Relaxed structures: P43212 ZnP2(001) on Pnma Sb2S3(100)

5 cells of ZnP2(001) on 3 of Sb2S3(100), with [2-10] along [001]; the film is strained by +2.3% and −0.4% in the plane and −0.6% along its normal. The learned potential PET-MAD placed the film on the substrate, for up to three pairs of terminations. DFT then relaxed up to 6 Å on each side of the interface, with the rest of the substrate held and the rest of the film rigid, and the same atoms of each slab alone.

The interface (80 P, 72 S, 48 Sb and 40 Zn atoms), relaxed in r2SCAN+rVV10:
240
Lattice="0 11.2201 0 -11.5166 0 0 0 0 53.76" pbc="T T F"
S -10.566 2.081 6.845
S -6.727 2.081 6.845
S -2.888 2.081 6.845
Sb -8.645 0.428 7.534
Sb -4.806 0.428 7.534
Sb -0.967 0.428 7.534
S -8.645 4.945 7.585
S -4.807 4.945 7.585
S -0.968 4.945 7.585
S -10.561 9.772 8.661
S -6.722 9.772 8.661
S -2.883 9.772 8.661
Sb -10.565 3.829 8.773
Sb -6.726 3.829 8.773
Sb -2.887 3.829 8.773
Sb -8.642 7.598 9.522
Sb -4.803 7.598 9.522
Sb -0.964 7.598 9.522
S -8.642 1.307 9.805
S -4.803 1.307 9.805
S -0.964 1.307 9.805
S -10.562 6.249 10.556
S -6.724 6.249 10.556
S -2.885 6.249 10.556
Sb -10.568 10.801 10.897
Sb -6.729 10.801 10.897
Sb -2.89 10.801 10.897
S -8.643 9.023 11.573
S -4.805 9.023 11.573
S -0.966 9.023 11.573
S -10.557 3.47 12.575
S -6.718 3.47 12.575
S -2.879 3.47 12.575
Sb -8.637 5.224 13.227
Sb -4.799 5.224 13.227
Sb -0.96 5.224 13.227
S -8.637 0.681 13.499
S -4.799 0.681 13.499
S -0.96 0.681 13.499
S -10.557 6.979 14.348
S -6.718 6.979 14.348
S -2.879 6.979 14.348
Sb -10.557 1.948 14.592
Sb -6.718 1.948 14.592
Sb -2.879 1.948 14.592
Sb -8.637 9.272 15.248
Sb -4.799 9.272 15.248
Sb -0.96 9.272 15.248
S -8.637 4.241 15.493
S -4.799 4.241 15.493
S -0.96 4.241 15.493
S -10.557 10.539 16.342
S -6.718 10.539 16.342
S -2.879 10.539 16.342
Sb -10.557 5.997 16.613
Sb -6.718 5.997 16.613
Sb -2.879 5.997 16.613
S -8.637 7.751 17.266
S -4.799 7.751 17.266
S -0.96 7.751 17.266
S -10.557 2.14 18.297
S -6.718 2.14 18.297
S -2.879 2.14 18.297
Sb -8.637 0.387 18.949
Sb -4.799 0.387 18.949
Sb -0.96 0.387 18.949
S -8.637 4.929 19.221
S -4.799 4.929 19.221
S -0.96 4.929 19.221
S -10.557 9.851 20.069
S -6.718 9.851 20.069
S -2.879 9.851 20.069
Sb -10.557 3.662 20.314
Sb -6.718 3.662 20.314
Sb -2.879 3.662 20.314
Sb -8.637 7.558 20.97
Sb -4.799 7.558 20.97
Sb -0.96 7.558 20.97
S -8.637 1.369 21.215
S -4.799 1.369 21.215
S -0.96 1.369 21.215
S -10.557 6.291 22.063
S -6.718 6.291 22.063
S -2.879 6.291 22.063
Sb -10.557 10.834 22.335
Sb -6.718 10.834 22.335
Sb -2.879 10.834 22.335
S -8.637 9.08 22.987
S -4.799 9.08 22.987
S -0.96 9.08 22.987
S -6.637 3.312 24.004
S -10.55 3.442 24.047
S -2.834 3.408 23.98
Sb -4.794 5.152 24.62
Sb -0.955 5.279 24.594
Sb -8.654 5.221 24.661
S -8.623 0.69 24.914
S -0.879 0.664 24.947
S -4.662 0.583 25.099
S -10.483 6.877 25.591
S -2.901 6.849 25.756
S -6.611 6.907 25.79
Sb -10.481 1.905 26.055
Sb -6.669 2.019 26.122
Sb -2.836 2.096 26.111
Sb -8.707 9.607 26.463
Sb -0.899 9.747 26.461
S -4.748 4.044 26.862
S -8.493 4.139 26.922
S -0.936 4.186 26.892
Sb -4.472 10.056 27.048
S -6.911 10.592 27.782
S -10.515 10.651 27.831
Sb -2.687 5.783 27.94
Sb -10.483 6.007 27.952
Sb -6.749 6.009 28.022
S -8.611 7.788 28.518
S -4.054 0.618 28.603
S -0.921 7.519 28.592
S -4.774 7.734 28.951
P -7.747 1.348 30.499
Zn -3.076 11.08 30.538
P -3.089 3.514 30.561
Zn -8.001 8.797 30.628
P -0.838 10.253 30.65
P -10.038 5.82 30.826
Zn -0.767 6.688 30.835
P -5.66 8.155 30.814
Zn -9.938 2.041 30.945
Zn -5.291 4.236 30.883
P -8.013 10.83 31.794
P -3.348 1.807 31.908
P -6.814 2.8 31.919
P -2.169 5.087 31.879
P -4.416 9.609 31.911
P -11.45 0.58 31.952
P -10.303 4.066 32.015
P -5.671 6.289 31.954
P -9.094 7.328 32.106
P -1.053 8.635 32.06
P -5.248 1.829 33.102
P -9.841 10.882 33.107
P -0.688 4.106 33.157
P -7.507 6.325 33.195
P -2.975 8.574 33.176
Zn -6.064 10.79 33.205
Zn -1.43 1.846 33.293
Zn -8.288 4.055 33.306
Zn -3.672 6.3 33.285
Zn -10.612 8.652 33.377
Zn -4.989 2.972 35.144
Zn -9.584 0.754 35.157
Zn -0.38 5.247 35.166
Zn -7.267 7.503 35.192
Zn -2.688 9.735 35.179
P -1.897 0.758 35.309
P -8.803 2.999 35.32
P -4.2 5.231 35.305
P -11.11 7.493 35.325
P -6.5 9.749 35.29
P -0.06 0.66 36.484
P -3.423 1.823 36.532
P -6.97 2.904 36.484
P -10.333 4.067 36.532
P -2.364 5.148 36.484
P -5.726 6.311 36.532
P -9.274 7.392 36.484
P -1.12 8.556 36.532
P -4.667 9.636 36.484
P -8.03 10.8 36.532
P -7.013 1.07 37.722
P -2.406 3.314 37.722
P -9.316 5.558 37.722
P -4.709 7.802 37.722
P -0.103 10.046 37.722
Zn -4.715 0.337 37.871
Zn -0.109 2.581 37.871
Zn -7.019 4.825 37.871
Zn -2.412 7.069 37.871
Zn -9.322 9.313 37.871
Zn -8.209 1.332 39.717
Zn -3.602 3.576 39.717
Zn -10.512 5.82 39.717
Zn -5.906 8.064 39.717
Zn -1.299 10.308 39.717
P -10.498 2.074 39.87
P -5.891 4.317 39.87
P -1.284 6.562 39.87
P -8.194 8.806 39.87
P -3.587 11.05 39.87
P -0.081 0.582 41.09
P -3.472 1.639 41.069
P -6.991 2.826 41.09
P -10.382 3.883 41.069
P -2.384 5.07 41.09
P -5.775 6.127 41.069
P -9.294 7.314 41.09
P -1.169 8.371 41.069
P -4.687 9.558 41.09
P -8.078 10.615 41.069
P -1.595 1.591 42.273
P -8.505 3.835 42.273
P -3.898 6.079 42.273
P -10.808 8.323 42.273
P -6.201 10.567 42.273
Zn -5.436 1.605 42.426
Zn -0.829 3.849 42.426
Zn -7.739 6.094 42.426
Zn -3.132 8.338 42.426
Zn -10.042 10.582 42.426
Zn -1.893 0.45 44.287
Zn -8.803 2.694 44.287
Zn -4.197 4.938 44.287
Zn -11.107 7.182 44.287
Zn -6.5 9.426 44.287
P -9.578 0.46 44.424
P -4.971 2.704 44.424
P -0.365 4.948 44.424
P -7.275 7.192 44.424
P -2.668 9.436 44.424
P -11.415 0.578 45.59
P -6.808 2.822 45.59
P -2.201 5.066 45.59
P -9.111 7.31 45.59
P -4.505 9.554 45.59
P -3.494 1.573 45.668
P -10.403 3.817 45.668
P -5.797 6.061 45.668
P -1.19 8.305 45.668
P -8.1 10.549 45.668
Zn -6.51 0.73 46.576
Zn -1.903 2.974 46.576
Zn -8.813 5.218 46.576
Zn -4.206 7.463 46.576
Zn -11.116 9.707 46.576
P -4.313 0.057 46.997
P -11.223 2.301 46.997
P -6.617 4.545 46.997
P -2.01 6.789 46.997
P -8.92 9.033 46.997

The strained slab of P43212 ZnP2(001) alone (80 P and 40 Zn atoms), relaxed in r2SCAN+rVV10:
120
Lattice="0 11.2201 0 -11.5166 0 0 0 0 30.24" pbc="T T F"
P -7.675 1.233 6.896
P -3.069 3.477 6.894
P -9.978 5.72 6.894
P -5.371 7.965 6.895
P -0.765 10.208 6.896
Zn -9.852 1.986 7.321
Zn -5.246 4.231 7.32
Zn -0.639 6.473 7.321
Zn -7.548 8.717 7.321
Zn -2.942 10.963 7.322
P -11.377 0.499 8.276
P -3.336 1.81 8.261
P -6.771 2.744 8.276
P -10.246 4.053 8.261
P -2.164 4.985 8.276
P -5.639 6.297 8.261
P -9.073 7.23 8.276
P -1.032 8.539 8.261
P -4.467 9.476 8.276
P -7.942 10.784 8.261
P -5.219 1.79 9.472
P -0.611 4.034 9.472
P -7.521 6.278 9.472
P -2.915 8.522 9.471
P -9.825 10.765 9.472
Zn -1.37 1.774 9.618
Zn -8.28 4.018 9.618
Zn -3.673 6.262 9.617
Zn -10.582 8.505 9.617
Zn -5.977 10.75 9.618
Zn -9.55 0.689 11.492
Zn -4.943 2.933 11.492
Zn -0.337 5.177 11.492
Zn -7.247 7.421 11.492
Zn -2.64 9.665 11.491
P -1.856 0.692 11.633
P -8.766 2.936 11.633
P -4.159 5.18 11.632
P -11.069 7.424 11.633
P -6.463 9.668 11.633
P -0.02 0.595 12.805
P -6.929 2.839 12.805
P -2.323 5.083 12.805
P -9.233 7.327 12.805
P -4.626 9.571 12.805
P -3.382 1.759 12.853
P -10.292 4.003 12.853
P -5.686 6.247 12.853
P -1.079 8.491 12.853
P -7.989 10.735 12.853
P -6.972 1.005 14.043
P -2.365 3.249 14.043
P -9.275 5.493 14.043
P -4.669 7.737 14.043
P -0.062 9.981 14.043
Zn -4.675 0.272 14.192
Zn -0.068 2.516 14.192
Zn -6.978 4.76 14.192
Zn -2.372 7.004 14.192
Zn -9.281 9.248 14.192
Zn -8.168 1.267 16.038
Zn -3.562 3.511 16.038
Zn -10.471 5.755 16.038
Zn -5.865 7.999 16.038
Zn -1.258 10.243 16.038
P -10.457 2.009 16.191
P -5.85 4.253 16.191
P -1.244 6.497 16.191
P -8.153 8.741 16.191
P -3.547 10.985 16.191
P -0.04 0.518 17.411
P -3.431 1.574 17.39
P -6.95 2.762 17.411
P -10.341 3.818 17.39
P -2.343 5.006 17.411
P -5.734 6.062 17.39
P -9.253 7.25 17.411
P -1.128 8.306 17.39
P -4.647 9.494 17.411
P -8.038 10.55 17.39
P -1.554 1.527 18.594
P -8.464 3.771 18.594
P -3.857 6.015 18.594
P -10.767 8.259 18.594
P -6.161 10.503 18.594
Zn -5.395 1.541 18.747
Zn -0.788 3.785 18.747
Zn -7.698 6.029 18.747
Zn -3.092 8.273 18.747
Zn -10.002 10.517 18.747
Zn -1.853 0.385 20.608
Zn -8.763 2.629 20.608
Zn -4.156 4.873 20.608
Zn -11.066 7.117 20.608
Zn -6.459 9.361 20.608
P -9.537 0.395 20.745
P -4.931 2.639 20.745
P -0.324 4.883 20.745
P -7.234 7.127 20.745
P -2.627 9.371 20.745
P -11.374 0.513 21.911
P -6.767 2.757 21.911
P -2.161 5.001 21.911
P -9.071 7.245 21.911
P -4.464 9.489 21.911
P -3.453 1.508 21.989
P -10.363 3.752 21.989
P -5.756 5.996 21.989
P -1.149 8.24 21.989
P -8.059 10.484 21.989
Zn -6.469 0.666 22.897
Zn -1.862 2.91 22.897
Zn -8.772 5.154 22.897
Zn -4.165 7.398 22.897
Zn -11.075 9.642 22.897
P -11.183 2.236 23.318
P -6.576 4.481 23.318
P -1.969 6.725 23.318
P -8.879 8.969 23.318
P -4.273 11.213 23.318
